Relaxed point defects in CuLiP2S6 (P42/m)

Each is one defect in a periodic cell, named by the atoms that it adds and removes. Nearby atoms may have rearranged, and its site needn't be the most stable one. Unless it was free, the lattice is the bulk crystal's, which may come from another functional.

Cu in place of one S atom (Cu9Li8P16S47, charge -2, atomic moments summing to 0.7 μB), loosely relaxed in r2SCAN:
80
Lattice="10.8556 0 0 0 10.8556 0 0 0 15.0997" pbc="T T T"
S 10.133 3.65 0.079
Cu 2.003 2.235 0.221
S 3.669 3.671 0.511
P 0.041 8.149 1.392
P 5.483 8.126 1.408
P 5.159 2.652 1.462
P 0.214 2.455 1.594
S 9.578 1.191 2.3
S 4.253 6.854 2.342
S 9.623 6.881 2.297
S 4.231 1.174 2.498
S 6.417 3.855 2.507
S 1.194 9.344 2.492
S 6.671 9.346 2.452
S 0.807 3.76 3.068
Li 8.204 2.62 3.604
Li 2.786 2.708 3.609
Cu 5.354 5.436 3.763
Cu 10.672 5.629 3.828
Li 2.768 8.079 3.751
Li 8.17 8.064 3.813
Cu 10.748 10.777 3.774
Cu 5.479 10.72 3.851
S 1.499 1.058 4.996
S 6.928 1.118 5.082
S 3.886 4.286 5.102
S 9.189 4.359 5.088
S 1.357 6.694 5.109
S 6.684 6.697 5.141
S 4.039 9.532 5.185
S 9.435 9.573 5.218
P 2.612 5.469 6.085
P 7.936 5.49 6.138
P 2.719 10.767 6.07
P 8.161 10.816 6.144
S 3.756 1.126 7.473
S 9.215 1.162 7.539
S 1.555 4.341 7.536
S 3.695 6.629 7.487
S 9.06 6.627 7.525
S 1.626 9.687 7.537
S 6.905 4.354 7.613
S 7.066 9.747 7.608
P 2.649 5.501 8.938
P 2.726 10.838 8.925
P 8.199 0.01 9.005
P 8.042 5.493 8.991
S 3.951 4.342 9.918
S 1.401 6.713 9.927
S 4.031 9.637 9.876
S 9.501 9.67 9.95
S 1.496 1.159 9.965
S 9.353 4.34 9.967
S 6.831 6.725 10.007
S 6.992 1.195 10.069
Cu 5.434 10.824 11.224
Cu 0.038 0.023 11.33
Li 2.737 2.771 11.276
Cu 5.418 5.47 11.291
Cu 10.809 5.513 11.269
Li 2.793 8.115 11.276
Li 8.21 8.183 11.316
Li 8.352 2.69 11.468
S 4.231 1.401 12.507
S 6.616 3.96 12.489
S 1.225 4.1 12.467
S 1.265 9.381 12.593
S 6.609 9.404 12.604
S 9.877 1.44 12.748
S 4.247 6.852 12.704
S 9.686 6.917 12.686
P 5.313 2.792 13.516
P 5.459 8.139 13.645
P 0.073 8.167 13.64
P 0.453 2.628 13.693
S 6.405 1.816 15.034
S 1.212 7.1 15.077
S 6.641 7.094 15.061
S 4.365 9.235 15.087
S 9.853 9.31 15.059

Cu in place of one P atom (Cu9Li8P15S48, charge -4), loosely relaxed in r2SCAN:
80
Lattice="10.8556 0 0 0 10.8556 0 0 0 15.0997" pbc="T T T"
S 6.726 1.706 0.013
S 4.435 3.827 0.08
S 9.709 9.881 0.564
Cu 10.542 2.259 1.381
P 5.479 8.106 1.393
P 5.59 2.731 1.475
P 0.019 8.368 1.483
S 9.493 0.405 2.197
S 4.326 6.747 2.325
S 4.348 1.487 2.447
S 6.606 9.373 2.448
S 9.739 6.997 2.474
S 6.793 3.896 2.571
S 1.417 9.291 2.609
S 0.339 3.365 3.231
Li 8.887 2.655 3.52
Li 2.522 2.774 3.51
Cu 0.092 5.512 3.71
Cu 5.523 0.064 3.793
Cu 5.514 5.391 3.765
Li 2.943 8.01 3.819
Li 8.201 8.181 3.838
Cu 0.09 10.642 3.85
S 7.186 1.196 4.919
S 3.95 4.186 4.986
S 1.465 1.165 5.056
S 1.503 6.624 5.096
S 4.109 9.691 5.113
S 9.24 4.552 5.154
S 6.651 6.793 5.177
S 9.515 9.537 5.391
P 8.225 0.003 6.14
P 2.731 5.371 6.051
P 2.744 10.839 6.071
P 7.92 5.593 6.179
S 3.78 1.159 7.505
S 1.663 4.198 7.466
S 3.819 6.465 7.506
S 6.946 9.9 7.542
S 9.177 1.24 7.581
S 6.852 4.378 7.615
S 8.95 6.734 7.65
S 1.706 9.647 7.568
P 2.711 0.011 8.946
P 2.696 5.349 8.925
P 8.087 0.097 8.996
P 7.972 5.462 9.021
S 1.446 1.204 9.929
S 9.306 4.28 9.924
S 1.429 6.554 9.884
S 6.86 1.301 10.029
S 3.942 4.173 9.972
S 4.011 9.726 9.979
S 9.341 9.755 9.972
S 6.74 6.64 10.087
Cu 10.841 5.383 11.249
Li 2.728 8.069 11.224
Cu 0.024 0.064 11.309
Cu 5.415 0.085 11.32
Cu 5.3 5.404 11.347
Li 8.162 8.128 11.314
Li 2.69 2.632 11.418
Li 8.249 2.743 11.444
S 1.168 9.303 12.395
S 1.18 3.968 12.513
S 9.653 6.82 12.514
S 6.581 4.003 12.626
S 6.571 9.407 12.587
S 9.711 1.438 12.655
S 4.2 6.86 12.724
S 4.293 1.431 12.778
P 10.591 8.342 13.534
P 5.435 8.148 13.649
P 5.498 2.727 13.712
P 0.062 2.739 13.781
S 1.359 1.68 14.874
S 9.693 3.832 14.918
S 6.691 7.143 15.033
S 0.982 7.373 15.038
S 4.307 9.2 15.098

Cu in place of one P atom (Cu9Li8P15S48, charge -3, atomic moments summing to 0.8 μB), loosely relaxed in r2SCAN:
80
Lattice="10.8556 0 0 0 10.8556 0 0 0 15.0997" pbc="T T T"
S 6.726 1.723 0.035
S 4.352 9.225 0.02
S 4.417 3.826 0.078
S 9.736 9.948 0.673
Cu 10.834 2.368 1.271
P 5.495 8.108 1.408
P 5.552 2.724 1.487
P 0.058 8.372 1.514
S 9.832 0.55 2.204
S 4.324 6.733 2.287
S 4.298 1.47 2.432
S 9.719 6.998 2.428
S 6.589 9.355 2.513
S 6.75 3.88 2.596
S 1.463 9.229 2.669
S 0.253 3.366 3.23
Li 8.795 2.618 3.539
Li 2.465 2.741 3.546
Cu 0.024 5.523 3.699
Cu 5.463 0.071 3.799
Cu 5.465 5.392 3.772
Li 2.977 7.923 3.869
Li 8.169 8.098 3.852
Cu 0.139 10.548 3.961
S 7.16 1.167 4.895
S 3.909 4.16 4.977
S 1.492 1.11 5.126
S 9.155 4.561 5.144
S 1.455 6.583 5.102
S 4.109 9.663 5.147
S 6.581 6.794 5.196
S 9.486 9.495 5.363
P 2.701 5.341 6.055
P 2.768 10.802 6.129
P 8.2 10.83 6.118
P 7.862 5.604 6.191
S 1.668 4.178 7.503
S 3.806 6.46 7.473
S 6.933 9.865 7.516
S 3.814 1.113 7.554
S 9.157 1.216 7.552
S 6.829 4.398 7.623
S 8.916 6.754 7.632
S 1.729 9.628 7.568
P 2.703 5.371 8.924
P 8.061 0.079 8.968
P 7.961 5.493 9.024
P 2.725 10.842 8.987
S 1.447 1.186 9.934
S 9.302 4.308 9.905
S 1.441 6.6 9.861
S 6.819 1.286 9.982
S 3.975 4.223 9.973
S 3.995 9.691 10.033
S 9.316 9.753 9.961
S 6.738 6.67 10.095
Cu 10.848 5.439 11.202
Cu 5.43 0.069 11.327
Cu 10.814 0.082 11.29
Li 2.774 2.611 11.341
Li 8.163 2.781 11.345
Li 2.684 8.072 11.307
Li 8.183 8.112 11.337
Cu 5.314 5.442 11.379
S 1.235 3.966 12.375
S 1.072 9.319 12.397
S 9.663 1.539 12.579
S 9.641 6.774 12.552
S 6.598 9.415 12.595
S 6.593 4.03 12.655
S 4.317 1.431 12.781
S 4.206 6.875 12.767
P 0.112 2.774 13.619
P 10.52 8.342 13.559
P 5.506 2.739 13.72
P 5.459 8.165 13.66
S 1.346 1.605 14.703
S 9.936 3.918 14.917
S 6.718 7.171 15.045
S 1.011 7.441 15.033

P in place of one S atom (Cu8Li8P17S47, charge -1), loosely relaxed in r2SCAN:
80
Lattice="10.8556 0 0 0 10.8556 0 0 0 15.0997" pbc="T T T"
S 6.57 7.093 -0.001
S 9.718 9.205 -0.002
P 0.074 2.634 1.375
P 5.433 2.719 1.429
P 0 8.14 1.43
P 5.425 8.145 1.434
S 4.267 1.441 2.44
S 6.603 3.998 2.439
S 4.239 6.872 2.427
S 9.674 6.871 2.437
S 6.612 9.413 2.433
S 9.659 1.467 2.482
S 1.181 3.971 2.466
S 1.176 9.397 2.454
Li 2.703 2.725 3.743
Cu 10.835 0.011 3.756
Li 8.153 2.723 3.762
Cu 0.01 5.412 3.763
Cu 5.419 5.436 3.773
Li 2.709 8.137 3.777
Li 8.152 8.144 3.77
Cu 5.438 10.853 3.776
S 1.452 1.164 5.095
S 6.874 1.182 5.111
S 3.979 4.252 5.111
S 9.395 4.276 5.107
S 1.431 6.618 5.121
S 6.85 6.633 5.11
S 3.996 9.666 5.115
S 9.418 9.667 5.124
P 2.708 5.436 6.111
P 8.123 5.447 6.111
P 2.719 10.854 6.11
P 8.142 10.852 6.111
S 3.776 1.143 7.548
S 9.193 1.144 7.547
S 1.656 4.287 7.546
S 7.062 4.304 7.547
S 3.77 6.575 7.547
S 9.175 6.594 7.548
S 1.663 9.71 7.547
S 7.078 9.713 7.545
P 2.708 5.434 8.982
P 8.123 5.446 8.983
P 8.143 10.849 8.981
P 2.72 10.852 8.985
S 1.454 1.163 10.001
S 6.875 1.177 9.986
S 3.981 4.252 9.983
S 9.395 4.274 9.986
S 1.431 6.614 9.975
S 6.85 6.631 9.986
S 3.997 9.662 9.978
S 9.42 9.662 9.965
Cu 10.829 0.009 11.336
Li 8.149 2.726 11.331
Cu 0.002 5.413 11.332
Cu 5.414 5.437 11.324
Li 2.706 8.138 11.318
Li 8.15 8.147 11.324
Cu 5.433 10.851 11.32
Li 2.702 2.728 11.351
S 9.658 1.47 12.609
S 1.177 3.974 12.627
S 1.173 9.399 12.641
S 4.267 1.444 12.653
S 6.602 4.001 12.657
S 4.237 6.875 12.67
S 9.672 6.874 12.658
S 6.611 9.415 12.664
P 0.074 2.635 13.719
P 5.433 2.721 13.666
P 5.425 8.147 13.663
P 10.854 8.142 13.666
P 1.243 1.524 15.097
S 6.597 1.682 15.098
S 9.754 3.724 15.097
S 4.281 3.765 15.097
S 1.139 7.076 15.097
S 4.283 9.204 15.098

P in place of one Li atom (Cu8Li7P17S48, charge +4), loosely relaxed in r2SCAN:
80
Lattice="10.8556 0 0 0 10.8556 0 0 0 15.0997" pbc="T T T"
S 1.261 1.564 0.002
S 4.175 3.858 0.003
S 6.56 7.122 0.015
S 9.734 9.158 0.016
S 6.321 1.585 0.139
S 9.969 3.834 0.135
P 0.05 2.494 1.372
P 5.387 2.925 1.375
P 0.053 8.111 1.407
P 5.384 8.162 1.409
S 9.693 1.372 2.432
S 6.597 4.05 2.435
S 9.724 6.806 2.407
S 4.206 6.883 2.439
S 1.231 9.388 2.441
S 6.567 9.466 2.413
S 4.107 1.552 2.62
S 1.331 3.872 2.618
Li 8.151 2.714 3.75
Cu 0.058 0.001 3.762
Cu 5.454 0.048 3.768
P 2.717 2.711 3.766
Cu 5.374 5.416 3.769
Cu 10.839 5.373 3.769
Li 2.72 8.135 3.795
Li 8.15 8.136 3.801
S 1.569 1.337 4.924
S 3.861 4.091 4.928
S 6.894 1.238 5.11
S 9.398 4.19 5.12
S 6.807 6.535 5.138
S 1.362 6.593 5.103
S 4.068 9.689 5.102
S 9.484 9.747 5.14
P 8.174 0.063 6.143
P 8.112 5.365 6.148
P 2.95 0.048 6.165
P 2.48 5.38 6.169
S 3.827 6.317 7.396
S 1.599 9.968 7.39
S 3.881 1.256 7.54
S 1.552 4.171 7.545
S 9.153 6.551 7.536
S 7.127 9.737 7.528
S 9.172 1.228 7.574
S 7.11 4.202 7.578
P 8.132 0.041 9.002
P 2.671 0.142 8.986
P 2.76 5.284 8.994
P 8.153 5.386 9.008
S 1.367 1.3 9.932
S 4.069 4.126 9.933
S 1.533 6.534 9.925
S 3.899 9.744 9.911
S 6.826 1.199 9.991
S 9.464 4.222 9.987
S 6.873 6.549 10.019
S 9.418 9.73 10.003
Cu 0.003 0.041 11.339
Li 2.718 2.712 11.317
Li 8.143 2.713 11.329
Cu 0.045 5.434 11.305
Cu 5.424 5.384 11.349
Li 2.719 8.144 11.323
Li 8.146 8.147 11.322
Cu 5.374 10.845 11.299
S 9.733 6.875 12.639
S 6.547 9.409 12.634
S 4.117 1.352 12.707
S 9.762 1.532 12.717
S 6.524 3.89 12.72
S 1.312 4.071 12.703
S 4.22 6.821 12.673
S 1.209 9.461 12.668
P 5.279 2.655 13.648
P 0.152 2.766 13.645
P 5.39 8.127 13.648
P 0.043 8.155 13.647
S 1.222 7.11 15.082
S 4.216 9.168 15.086

P in place of one Cu atom (Cu7Li8P17S48, charge +2), loosely relaxed in r2SCAN:
80
Lattice="10.8556 0 0 0 10.8556 0 0 0 15.0997" pbc="T T T"
S 6.529 7.044 0.055
S 1.17 7.364 0.242
P 10.67 2.575 1.316
P 5.393 2.724 1.375
P 5.418 8.204 1.417
P 10.589 8.231 1.451
S 9.208 1.151 2.01
S 6.546 4.059 2.348
S 4.263 1.431 2.421
S 6.654 9.472 2.381
S 9.57 6.891 2.502
S 4.19 7.027 2.48
S 0.831 9.691 2.599
S 0.772 3.6 2.703
P 10.504 0.336 3.606
Li 8.074 2.818 3.644
Cu 5.363 5.476 3.72
Cu 5.487 0.028 3.769
Li 2.748 2.61 3.809
Cu 10.77 5.502 3.842
Li 7.924 8.065 3.778
Li 2.784 8.325 3.955
S 9.338 9.865 4.846
S 3.971 4.227 5.04
S 6.836 1.357 5.098
S 9.322 4.249 5.11
S 1.469 6.598 5.062
S 1.79 0.923 5.202
S 6.767 6.59 5.191
S 4.35 9.557 5.276
P 8.122 0.249 6.102
P 2.73 5.392 6.091
P 8.069 5.413 6.167
P 3.068 10.722 6.29
S 7.28 9.701 7.377
S 9.306 1.224 7.503
S 1.688 4.237 7.519
S 3.807 6.531 7.5
S 9.206 6.541 7.535
S 7.055 4.267 7.618
S 1.923 9.585 7.639
S 4.038 1.053 7.744
P 2.735 5.416 8.945
P 8.29 10.815 8.931
P 8.141 5.443 9.009
P 2.874 10.779 9.1
S 6.958 1.055 9.928
S 1.446 6.613 9.919
S 9.564 9.608 9.871
S 1.528 1.13 9.976
S 4.003 4.274 9.994
S 9.411 4.273 10.026
S 6.894 6.662 9.992
S 4.059 9.585 10.175
Li 2.741 2.712 11.294
Li 8.073 2.731 11.273
Cu 0.07 5.434 11.303
Cu 5.454 5.466 11.316
Li 8.26 8.106 11.333
Cu 0.044 10.835 11.278
Li 2.652 8.093 11.387
Cu 5.575 10.781 11.377
S 4.33 1.447 12.564
S 9.646 1.413 12.567
S 1.175 3.957 12.673
S 6.628 4.035 12.677
S 4.28 6.892 12.672
S 6.746 9.37 12.724
S 1.187 9.493 12.743
S 9.809 6.831 12.757
P 5.431 2.736 13.622
P 10.815 2.669 13.577
P 5.475 8.141 13.677
P 0.008 8.221 13.715
S 1.067 1.596 15.073
S 6.547 1.66 15.062
S 4.21 3.734 15.05
S 9.617 3.712 15.05
S 9.519 9.221 15.067
S 4.331 9.272 15.058

P in place of one Cu atom (Cu7Li8P17S48, charge +1, atomic moments summing to 0.6 μB), loosely relaxed in r2SCAN:
80
Lattice="10.8556 0 0 0 10.8556 0 0 0 15.0997" pbc="T T T"
S 1.227 7.124 0.026
S 4.373 9.263 0.019
S 6.601 7.086 0.072
P 10.715 2.599 1.309
P 5.427 2.722 1.387
P 10.815 8.059 1.452
P 5.463 8.183 1.469
S 9.287 1.266 2.112
S 9.619 6.655 2.284
S 4.27 1.407 2.37
S 6.562 4.052 2.376
S 4.232 6.961 2.468
S 6.682 9.427 2.482
S 0.883 9.338 2.636
S 0.873 3.615 2.668
Li 8.263 8.05 3.654
Cu 5.448 0.013 3.772
Li 2.825 2.619 3.796
Li 8.011 2.832 3.787
Cu 10.745 5.413 3.806
Cu 5.422 5.505 3.766
Li 2.67 8.22 3.807
P 10.212 1.097 4.089
S 9.374 10.147 4.824
S 1.45 6.515 5.042
S 4.043 4.23 5.076
S 6.883 6.701 5.093
S 6.663 1.39 5.157
S 9.333 4.252 5.201
S 4.152 9.573 5.168
S 1.705 1.125 5.282
P 8.006 0.282 6.107
P 2.735 5.371 6.082
P 8.083 5.494 6.153
P 2.944 10.747 6.248
S 7.207 9.714 7.397
S 9.152 1.292 7.529
S 1.727 4.204 7.535
S 3.765 6.556 7.493
S 6.975 4.41 7.587
S 9.181 6.611 7.566
S 1.827 9.61 7.618
S 4.009 0.99 7.713
P 8.199 10.838 8.935
P 2.744 5.408 8.95
P 8.111 5.488 9.01
P 2.844 10.746 9.089
S 9.517 9.651 9.846
S 1.446 6.578 9.939
S 1.546 1.11 10.009
S 6.877 1.071 9.957
S 4.043 4.287 9.987
S 9.377 4.253 9.954
S 6.898 6.698 10.044
S 4.044 9.537 10.136
Li 8.089 2.709 11.246
Li 2.797 2.7 11.276
Cu 0.017 5.397 11.278
Cu 5.458 5.488 11.345
Li 8.272 8.165 11.345
Cu 0.019 10.809 11.28
Li 2.687 8.038 11.398
Cu 5.513 10.76 11.382
S 4.314 1.421 12.613
S 9.641 1.398 12.569
S 1.187 3.921 12.605
S 6.64 4.005 12.646
S 9.722 6.791 12.686
S 4.301 6.88 12.738
S 1.17 9.387 12.66
S 6.732 9.396 12.733
P 5.457 2.717 13.621
P 10.836 2.654 13.555
P 0.026 8.095 13.679
P 5.5 8.154 13.715
S 4.269 3.743 15.047
S 9.694 3.745 15.017
S 1.069 1.576 15.056
S 6.596 1.675 15.07
S 9.693 9.11 15.097
